Relaxed structures: P63/mmc ZrNi3(10-10) on Fm-3m TiC(100)

4 cells of ZrNi3(10-10) on 10 of TiC(100), with [0001] along [001]; the film is strained by +3.0% and +1.5% in the plane and −1.8% along its normal. The learned potential PET-MAD placed the film on the substrate, for up to three pairs of terminations. DFT then relaxed up to 6 Å on each side of the interface, with the rest of the substrate held and the rest of the film rigid, and the same atoms of each slab alone.

The interface (60 C, 72 Ni, 60 Ti and 24 Zr atoms), relaxed in r2SCAN+rVV10:
216
Lattice="3.0589 3.0589 0 -15.2945 15.2945 0 0 0 38.4" pbc="T T F"
C -0.001 3.059 7.007
C 3.058 3.059 7.007
C -3.06 6.118 7.007
C -0.001 6.118 7.007
C -6.119 9.177 7.007
C -3.06 9.177 7.007
C -9.178 12.236 7.007
C -6.119 12.236 7.007
C -12.236 15.295 7.007
C -9.178 15.295 7.007
Ti 1.528 1.53 7.108
Ti -1.531 4.589 7.108
Ti 1.528 4.589 7.108
Ti -4.59 7.648 7.108
Ti -1.531 7.648 7.108
Ti -7.649 10.707 7.108
Ti -4.59 10.707 7.108
Ti -10.708 13.766 7.108
Ti -7.649 13.766 7.108
Ti -10.708 16.825 7.108
Ti -0.001 0.002 9.197
C 1.528 1.529 9.181
Ti -3.06 3.061 9.197
Ti -0.001 3.061 9.197
C -1.531 4.588 9.181
C 1.528 4.588 9.181
Ti -6.119 6.12 9.197
Ti -3.06 6.12 9.197
C -4.59 7.647 9.181
C -1.531 7.647 9.181
Ti -9.178 9.178 9.197
Ti -6.119 9.178 9.197
C -7.649 10.706 9.181
C -4.59 10.706 9.181
Ti -12.237 12.237 9.197
Ti -9.178 12.237 9.197
C -10.708 13.764 9.181
C -7.649 13.764 9.181
Ti -12.237 15.296 9.197
C -10.708 16.823 9.181
Ti -1.531 1.532 11.341
Ti 1.528 1.532 11.341
C 0 3.058 11.334
C 3.059 3.058 11.334
Ti -4.589 4.591 11.341
Ti -1.53 4.591 11.341
C -3.059 6.117 11.334
C 0 6.117 11.334
Ti -7.648 7.649 11.341
Ti -4.589 7.649 11.341
C -6.118 9.176 11.334
C -3.059 9.176 11.334
Ti -10.707 10.708 11.341
Ti -7.648 10.708 11.341
C -9.177 12.235 11.334
C -6.118 12.235 11.334
Ti -13.766 13.767 11.341
Ti -10.707 13.767 11.341
C -12.236 15.294 11.334
C -9.177 15.294 11.334
C 1.521 1.528 13.515
Ti -0.008 3.052 13.482
Ti 3.054 3.052 13.479
C -1.533 4.582 13.515
C 1.521 4.581 13.521
Ti -6.118 6.121 13.485
Ti -3.061 6.114 13.486
Ti -0.008 6.114 13.479
C -1.531 7.644 13.505
C -7.647 7.655 13.515
C -4.589 7.65 13.505
Ti -9.171 9.184 13.482
Ti -6.113 9.181 13.479
C -10.7 10.708 13.515
C -7.641 10.714 13.521
Ti -12.233 12.237 13.486
Ti -9.174 12.242 13.479
C -10.705 13.766 13.505
Ti -12.24 15.294 13.486
C -10.71 16.823 13.505
Ti 1.516 1.526 15.615
Ti -1.534 4.576 15.615
Ti 1.511 4.571 15.604
Ti -1.539 7.636 15.619
Ti -7.646 7.658 15.614
Ti -4.582 7.657 15.619
Ti -10.696 10.708 15.615
Ti -7.632 10.722 15.605
Ti -10.697 13.772 15.619
Ti -10.719 16.815 15.619
C -0.017 3.043 15.699
C 3.041 3.057 15.66
C -6.114 6.128 15.658
C -3.065 6.106 15.658
C -0.003 6.1 15.66
C -9.163 9.191 15.699
C -6.118 9.192 15.659
C -12.226 12.24 15.658
C -9.162 12.236 15.659
C -12.249 15.289 15.658
Ti -6.072 6.125 17.718
Ti -3.11 6.108 17.719
Ti -0.029 6.141 17.689
Ti -6.093 9.151 17.688
Ti -12.228 12.282 17.718
Ti -9.203 12.26 17.688
Ti -12.246 15.244 17.719
Ti -12.213 18.325 17.689
Ti -0.059 3 17.783
Ti -9.123 9.231 17.783
C -1.534 7.634 17.869
C -4.588 7.658 17.864
C -10.696 13.766 17.864
C -10.72 16.82 17.868
C 1.507 1.506 18.046
C -1.553 4.566 18.046
C -7.629 7.666 18.044
C -10.688 10.725 18.044
C 1.493 4.552 18.206
C -7.615 10.739 18.195
Ni 1.683 2.941 19.647
Ni -0.116 4.741 19.647
Ni -6.012 10.544 19.647
Ni -7.809 12.34 19.647
Ni -1.888 6.894 19.673
Ni -4.237 8.383 19.671
Ni -9.968 14.115 19.671
Ni -11.457 16.464 19.673
Ni -0.836 2.221 20.2
Ni -8.352 10.001 20.208
Zr -2.521 4.329 20.338
Ni -4.596 6.109 20.338
Zr -6.667 7.894 20.336
Zr -10.458 11.686 20.336
Ni -12.242 13.757 20.338
Zr -14.023 15.831 20.337
Zr 0.743 3.8 21.93
Ni -1.097 5.78 21.942
Zr -3.066 7.638 21.916
Ni -5.033 9.499 21.941
Zr -6.873 11.479 21.93
Ni -8.853 13.319 21.941
Zr -10.713 15.286 21.916
Ni -12.571 17.255 21.942
Ni 0.268 1.266 22.65
Ni -1.791 3.325 22.65
Ni -3.539 5.081 22.649
Ni -5.651 7.138 22.648
Ni -7.398 8.894 22.65
Ni -9.458 10.954 22.65
Ni -11.214 12.701 22.648
Ni -13.27 14.813 22.648
Ni 1.799 2.779 24.062
Ni -0.278 4.856 24.062
Ni -2.023 6.603 24.06
Ni -4.108 8.674 24.06
Ni -5.854 10.421 24.062
Ni -7.931 12.498 24.062
Ni -9.678 14.243 24.06
Ni -11.748 16.328 24.06
Zr -0.771 2.286 24.819
Ni -2.684 4.197 24.758
Zr -4.595 6.109 24.819
Ni -6.507 8.02 24.758
Zr -8.418 9.933 24.819
Ni -10.331 11.844 24.758
Zr -12.242 13.757 24.819
Ni -14.155 15.668 24.758
Ni 0.758 3.815 26.413
Zr -1.155 5.726 26.352
Ni -3.066 7.639 26.413
Zr -4.979 9.55 26.352
Ni -6.889 11.463 26.413
Zr -8.802 13.373 26.352
Ni -10.713 15.286 26.413
Zr -12.626 17.197 26.352
Ni 0.102 1.412 27.104
Ni -1.646 3.159 27.105
Ni -3.722 5.235 27.104
Ni -5.47 6.982 27.105
Ni -7.546 9.059 27.104
Ni -9.293 10.806 27.105
Ni -11.369 12.883 27.104
Ni -13.117 14.63 27.105
Ni 1.623 2.95 28.515
Ni -0.107 4.68 28.515
Ni -2.201 6.774 28.515
Ni -3.931 8.503 28.515
Ni -6.024 10.597 28.515
Ni -7.755 12.327 28.515
Ni -9.848 14.421 28.515
Ni -11.578 16.151 28.515
Ni -0.771 2.286 29.218
Ni -4.594 6.11 29.218
Ni -8.418 9.934 29.218
Ni -12.241 13.757 29.218
Zr -2.683 4.197 29.282
Zr -6.507 8.021 29.282
Zr -10.33 11.844 29.282
Zr -14.154 15.668 29.282
Zr 0.758 3.817 30.812
Zr -3.066 7.64 30.812
Zr -6.889 11.464 30.812
Zr -10.713 15.287 30.812
Ni -1.153 5.727 30.861
Ni -4.976 9.551 30.861
Ni -8.8 13.375 30.861
Ni -12.623 17.198 30.861
Ni 0.262 1.252 31.44
Ni -1.804 3.318 31.44
Ni -3.562 5.076 31.44
Ni -5.627 7.141 31.44
Ni -7.385 8.899 31.44
Ni -9.451 10.965 31.44
Ni -11.209 12.723 31.44
Ni -13.275 14.789 31.44

The strained slab of P63/mmc ZrNi3(10-10) alone (72 Ni and 24 Zr atoms), relaxed in r2SCAN+rVV10:
96
Lattice="3.0589 3.0589 0 -15.2945 15.2945 0 0 0 25.6" pbc="T T F"
Ni 1.631 2.926 6.913
Ni -0.128 4.686 6.914
Ni -2.192 6.75 6.913
Ni -3.952 8.51 6.914
Ni -6.015 10.573 6.914
Ni -7.775 12.333 6.914
Ni -9.839 14.397 6.914
Ni -11.599 16.157 6.914
Ni -0.777 2.277 7.467
Ni -4.601 6.101 7.468
Ni -8.424 9.924 7.468
Ni -12.248 13.748 7.468
Zr -2.689 4.189 7.588
Zr -6.512 8.012 7.588
Zr -10.336 11.836 7.588
Zr -14.16 15.659 7.588
Zr 0.753 3.806 9.091
Zr -3.071 7.63 9.091
Zr -6.895 11.453 9.091
Zr -10.718 15.277 9.091
Ni -1.159 5.718 9.151
Ni -4.983 9.541 9.151
Ni -8.807 13.365 9.151
Ni -12.63 17.189 9.151
Ni 0.264 1.236 9.873
Ni -1.818 3.317 9.873
Ni -3.56 5.059 9.873
Ni -5.641 7.141 9.873
Ni -7.384 8.883 9.873
Ni -9.465 10.964 9.873
Ni -11.207 12.707 9.873
Ni -13.289 14.788 9.873
Ni 1.792 2.766 11.272
Ni -0.288 4.846 11.272
Ni -2.032 6.59 11.273
Ni -4.112 8.669 11.273
Ni -5.855 10.413 11.273
Ni -7.935 12.493 11.272
Ni -9.679 14.237 11.273
Ni -11.759 16.317 11.272
Zr -0.777 2.277 12.033
Ni -2.69 4.187 11.971
Zr -4.601 6.1 12.033
Ni -6.513 8.011 11.971
Zr -8.424 9.924 12.033
Ni -10.337 11.835 11.971
Zr -12.248 13.748 12.033
Ni -14.161 15.658 11.971
Ni 0.752 3.806 13.626
Zr -1.161 5.717 13.566
Ni -3.072 7.63 13.626
Zr -4.984 9.541 13.566
Ni -6.895 11.453 13.626
Zr -8.808 13.364 13.566
Ni -10.719 15.277 13.626
Zr -12.632 17.188 13.566
Ni 0.096 1.403 14.318
Ni -1.652 3.15 14.318
Ni -3.728 5.226 14.318
Ni -5.476 6.973 14.318
Ni -7.552 9.05 14.318
Ni -9.299 10.797 14.318
Ni -11.375 12.873 14.318
Ni -13.123 14.62 14.318
Ni 1.617 2.941 15.729
Ni -0.113 4.671 15.729
Ni -2.206 6.764 15.729
Ni -3.937 8.494 15.729
Ni -6.03 10.588 15.729
Ni -7.761 12.318 15.729
Ni -9.854 14.412 15.729
Ni -11.584 16.142 15.729
Ni -0.776 2.277 16.431
Ni -4.6 6.101 16.431
Ni -8.424 9.924 16.431
Ni -12.247 13.748 16.431
Zr -2.689 4.188 16.496
Zr -6.513 8.011 16.496
Zr -10.336 11.835 16.496
Zr -14.16 15.659 16.496
Zr 0.752 3.807 18.025
Zr -3.072 7.631 18.025
Zr -6.895 11.455 18.025
Zr -10.719 15.278 18.025
Ni -1.159 5.718 18.074
Ni -4.982 9.542 18.074
Ni -8.806 13.365 18.074
Ni -12.629 17.189 18.074
Ni 0.256 1.243 18.654
Ni -1.81 3.308 18.653
Ni -3.568 5.067 18.654
Ni -5.633 7.132 18.653
Ni -7.391 8.89 18.654
Ni -9.457 10.956 18.653
Ni -11.215 12.714 18.654
Ni -13.28 14.779 18.653

The interface (60 C, 72 Ni, 60 Ti and 24 Zr atoms), relaxed in r2SCAN+rVV10:
216
Lattice="3.0589 3.0589 0 -15.2945 15.2945 0 0 0 38.4" pbc="T T F"
C -0.001 3.059 6.969
C 3.058 3.059 6.969
C -3.06 6.118 6.969
C -0.001 6.118 6.969
C -6.119 9.177 6.969
C -3.06 9.177 6.969
C -9.178 12.236 6.969
C -6.119 12.236 6.969
C -12.236 15.295 6.969
C -9.178 15.295 6.969
Ti 1.528 1.53 7.07
Ti -1.531 4.589 7.07
Ti 1.528 4.589 7.07
Ti -4.59 7.648 7.07
Ti -1.531 7.648 7.07
Ti -7.649 10.707 7.07
Ti -4.59 10.707 7.07
Ti -10.708 13.766 7.07
Ti -7.649 13.766 7.07
Ti -10.708 16.825 7.07
C 1.528 1.529 9.142
C -1.531 4.588 9.142
C 1.528 4.588 9.142
C -4.59 7.647 9.142
C -1.531 7.647 9.142
C -7.649 10.706 9.142
C -4.59 10.706 9.142
C -10.708 13.764 9.142
C -7.649 13.764 9.142
C -10.708 16.823 9.142
Ti -0.001 0.002 9.159
Ti -3.06 3.061 9.159
Ti -0.001 3.061 9.159
Ti -6.119 6.12 9.159
Ti -3.06 6.12 9.159
Ti -9.178 9.178 9.159
Ti -6.119 9.178 9.159
Ti -12.237 12.237 9.159
Ti -9.178 12.237 9.159
Ti -12.237 15.296 9.159
Ti -1.531 1.532 11.303
Ti 1.528 1.532 11.303
C 0 3.058 11.295
C 3.059 3.058 11.295
Ti -4.589 4.591 11.303
Ti -1.53 4.591 11.303
C -3.059 6.117 11.295
C 0 6.117 11.295
Ti -7.648 7.649 11.303
Ti -4.589 7.649 11.303
C -6.118 9.176 11.295
C -3.059 9.176 11.295
Ti -10.707 10.708 11.303
Ti -7.648 10.708 11.303
C -9.177 12.235 11.295
C -6.118 12.235 11.295
Ti -13.766 13.767 11.303
Ti -10.707 13.767 11.303
C -12.236 15.294 11.295
C -9.177 15.294 11.295
Ti 0.003 3.05 13.436
Ti -3.063 3.07 13.436
Ti -3.057 6.132 13.446
Ti -9.168 9.174 13.436
Ti -6.105 9.18 13.446
Ti -9.188 12.24 13.436
Ti -9.191 15.293 13.446
Ti -12.239 18.341 13.446
C 1.517 1.524 13.463
C -4.577 4.596 13.463
C -1.529 4.592 13.483
C 1.527 4.587 13.483
Ti -6.109 6.128 13.457
C -7.641 7.66 13.463
C -4.582 7.655 13.477
C -7.646 10.709 13.483
C -10.714 13.755 13.463
C -7.651 13.764 13.483
Ti -12.246 15.286 13.457
C -10.714 16.818 13.477
Ti -1.517 4.582 15.539
Ti 1.516 4.596 15.539
Ti -7.655 10.72 15.539
Ti -7.641 13.753 15.539
Ti 1.504 1.505 15.597
C 3.026 3.042 15.63
Ti -4.565 4.614 15.597
C -6.103 6.135 15.636
C -3.027 6.137 15.63
Ti -7.623 7.672 15.597
Ti -4.574 7.663 15.592
C -6.101 9.21 15.63
Ti -10.732 13.742 15.597
C -12.252 15.279 15.636
C -9.195 15.263 15.63
Ti -10.722 16.81 15.592
C -0.015 3.075 15.655
C 0.013 6.104 15.655
C -9.163 12.223 15.655
C -6.133 12.25 15.655
Ti 0.031 3.078 17.721
Ti -6.101 6.137 17.727
Ti -0.033 6.101 17.721
Ti -3.01 6.225 17.661
Ti -6.013 9.227 17.661
Ti -6.136 12.205 17.721
Ti -9.16 12.268 17.721
Ti -9.284 15.246 17.661
Ti -12.255 15.277 17.727
Ti -12.286 18.248 17.661
C 1.469 1.502 17.779
C -4.53 4.618 17.779
C -7.619 7.707 17.779
C -10.736 13.707 17.779
C -4.573 7.664 17.886
C -10.723 16.809 17.886
C -1.495 1.509 18.291
C -1.565 4.611 18.291
C -10.729 10.742 18.291
C -7.627 10.672 18.29
Ni -1.531 3.06 19.705
Ni -5.154 7.084 19.742
Ni -9.178 10.708 19.705
Ni -13.202 14.331 19.742
Zr 0.564 1.28 19.925
Zr -3.627 4.84 19.925
Zr -7.398 8.612 19.925
Zr -10.957 12.804 19.925
Ni 0.946 3.832 20.27
Ni -0.949 5.347 20.27
Ni -6.891 11.29 20.27
Ni -8.406 13.184 20.27
Ni -2.99 7.566 20.536
Ni -4.673 9.249 20.536
Ni -10.625 15.226 20.536
Ni -12.308 16.908 20.536
Ni -0.649 2.242 21.893
Ni -2.413 3.878 21.893
Ni -4.511 6.027 21.944
Ni -6.212 7.728 21.944
Ni -8.361 9.825 21.893
Ni -9.996 11.59 21.893
Ni -12.145 13.688 21.944
Ni -13.846 15.389 21.944
Ni -0.002 4.59 22.489
Ni -7.649 12.237 22.488
Zr 1.928 2.723 22.614
Zr -1.932 6.457 22.614
Zr -5.782 10.307 22.614
Zr -9.516 14.167 22.615
Ni -3.823 8.416 22.654
Ni -11.475 16.058 22.654
Ni 0.388 1.167 24.233
Zr -1.531 3.06 24.185
Ni -3.45 4.954 24.233
Zr -5.351 6.887 24.229
Ni -7.285 8.788 24.233
Zr -9.178 10.707 24.185
Ni -11.072 12.627 24.233
Zr -13.005 14.527 24.229
Ni 1.032 3.552 24.936
Ni -1.035 5.627 24.935
Ni -2.792 7.376 24.936
Ni -4.859 9.45 24.935
Ni -6.615 11.199 24.936
Ni -8.682 13.274 24.935
Ni -10.439 15.023 24.936
Ni -12.506 17.098 24.935
Ni -0.497 2.024 26.345
Ni -2.564 4.099 26.345
Ni -4.321 5.848 26.345
Ni -6.388 7.922 26.345
Ni -8.144 9.671 26.345
Ni -10.212 11.746 26.345
Ni -11.968 13.495 26.345
Ni -14.035 15.569 26.345
Ni 1.911 2.68 27.04
Ni -1.913 6.503 27.04
Ni -5.736 10.327 27.04
Ni -9.56 14.15 27.04
Zr 0 4.591 27.078
Zr -3.824 8.414 27.078
Zr -7.648 12.238 27.078
Zr -11.471 16.062 27.078
Zr 0.382 1.151 28.678
Ni -1.531 3.062 28.672
Zr -3.442 4.974 28.678
Ni -5.355 6.886 28.672
Zr -7.266 8.798 28.678
Ni -9.178 10.71 28.672
Zr -11.089 12.622 28.678
Ni -13.002 14.533 28.672
Ni 0.904 3.688 29.355
Ni -0.903 5.495 29.356
Ni -2.92 7.512 29.355
Ni -4.727 9.318 29.356
Ni -6.743 11.335 29.355
Ni -8.551 13.142 29.356
Ni -10.567 15.159 29.355
Ni -12.374 16.966 29.356
Ni -0.671 2.205 30.828
Ni -2.388 3.922 30.828
Ni -4.494 6.029 30.828
Ni -6.211 7.746 30.828
Ni -8.318 9.852 30.828
Ni -10.035 11.569 30.828
Ni -12.142 13.676 30.828
Ni -13.859 15.393 30.828
Ni 0.003 4.592 31.352
Ni -3.821 8.416 31.352
Ni -7.644 12.239 31.352
Ni -11.468 16.063 31.352
Zr 1.914 2.681 31.47
Zr -1.91 6.505 31.47
Zr -5.734 10.328 31.47
Zr -9.557 14.152 31.47

The strained slab of P63/mmc ZrNi3(10-10) alone (72 Ni and 24 Zr atoms), relaxed in r2SCAN+rVV10:
96
Lattice="3.0589 3.0589 0 -15.2945 15.2945 0 0 0 25.6" pbc="T T F"
Zr 0.381 1.149 6.951
Zr -3.443 4.973 6.951
Zr -7.266 8.796 6.951
Zr -11.09 12.62 6.951
Ni -1.531 3.061 7.109
Ni -5.355 6.884 7.109
Ni -9.178 10.708 7.109
Ni -13.002 14.531 7.109
Ni 0.86 3.729 7.614
Ni -0.863 5.451 7.614
Ni -2.964 7.552 7.614
Ni -4.687 9.275 7.614
Ni -6.788 11.376 7.614
Ni -8.51 13.099 7.614
Ni -10.611 15.199 7.614
Ni -12.334 16.922 7.614
Ni -0.626 2.155 9.083
Ni -2.437 3.966 9.083
Ni -4.45 5.978 9.083
Ni -6.261 7.789 9.083
Ni -8.273 9.802 9.083
Ni -10.084 11.613 9.083
Ni -12.097 13.626 9.083
Ni -13.908 15.437 9.083
Zr 1.91 2.678 9.759
Ni -0.002 4.59 9.759
Zr -1.914 6.502 9.759
Ni -3.826 8.413 9.759
Zr -5.738 10.325 9.759
Ni -7.65 12.237 9.759
Zr -9.561 14.149 9.759
Ni -11.473 16.06 9.759
Ni 0.38 1.148 11.405
Zr -1.532 3.06 11.357
Ni -3.444 4.972 11.405
Zr -5.355 6.883 11.357
Ni -7.267 8.795 11.405
Zr -9.179 10.707 11.357
Ni -11.091 12.619 11.405
Zr -13.003 14.53 11.357
Ni 1.031 3.551 12.097
Ni -1.036 5.626 12.096
Ni -2.792 7.375 12.097
Ni -4.859 9.45 12.096
Ni -6.616 11.199 12.097
Ni -8.683 13.273 12.096
Ni -10.44 15.022 12.097
Ni -12.507 17.097 12.096
Ni -0.498 2.023 13.506
Ni -2.565 4.098 13.506
Ni -4.321 5.847 13.506
Ni -6.389 7.922 13.506
Ni -8.145 9.671 13.506
Ni -10.212 11.745 13.506
Ni -11.969 13.494 13.506
Ni -14.036 15.569 13.506
Ni 1.91 2.679 14.201
Zr -0.001 4.59 14.239
Ni -1.913 6.502 14.201
Zr -3.825 8.414 14.239
Ni -5.737 10.326 14.201
Zr -7.648 12.237 14.239
Ni -9.561 14.15 14.201
Zr -11.472 16.061 14.239
Zr 0.381 1.15 15.839
Ni -1.532 3.062 15.833
Zr -3.443 4.974 15.839
Ni -5.355 6.886 15.833
Zr -7.266 8.797 15.839
Ni -9.179 10.709 15.833
Zr -11.09 12.621 15.839
Ni -13.003 14.533 15.833
Ni 0.903 3.688 16.515
Ni -0.904 5.494 16.517
Ni -2.92 7.511 16.515
Ni -4.728 9.318 16.517
Ni -6.744 11.335 16.515
Ni -8.551 13.141 16.517
Ni -10.567 15.158 16.515
Ni -12.375 16.965 16.517
Ni -0.671 2.204 17.988
Ni -2.388 3.921 17.988
Ni -4.495 6.028 17.988
Ni -6.212 7.745 17.988
Ni -8.319 9.852 17.988
Ni -10.036 11.569 17.988
Ni -12.142 13.675 17.988
Ni -13.859 15.392 17.988
Ni 0.002 4.591 18.513
Ni -3.821 8.415 18.513
Ni -7.645 12.239 18.513
Ni -11.469 16.062 18.513
Zr 1.913 2.68 18.631
Zr -1.911 6.504 18.631
Zr -5.734 10.328 18.631
Zr -9.558 14.151 18.631
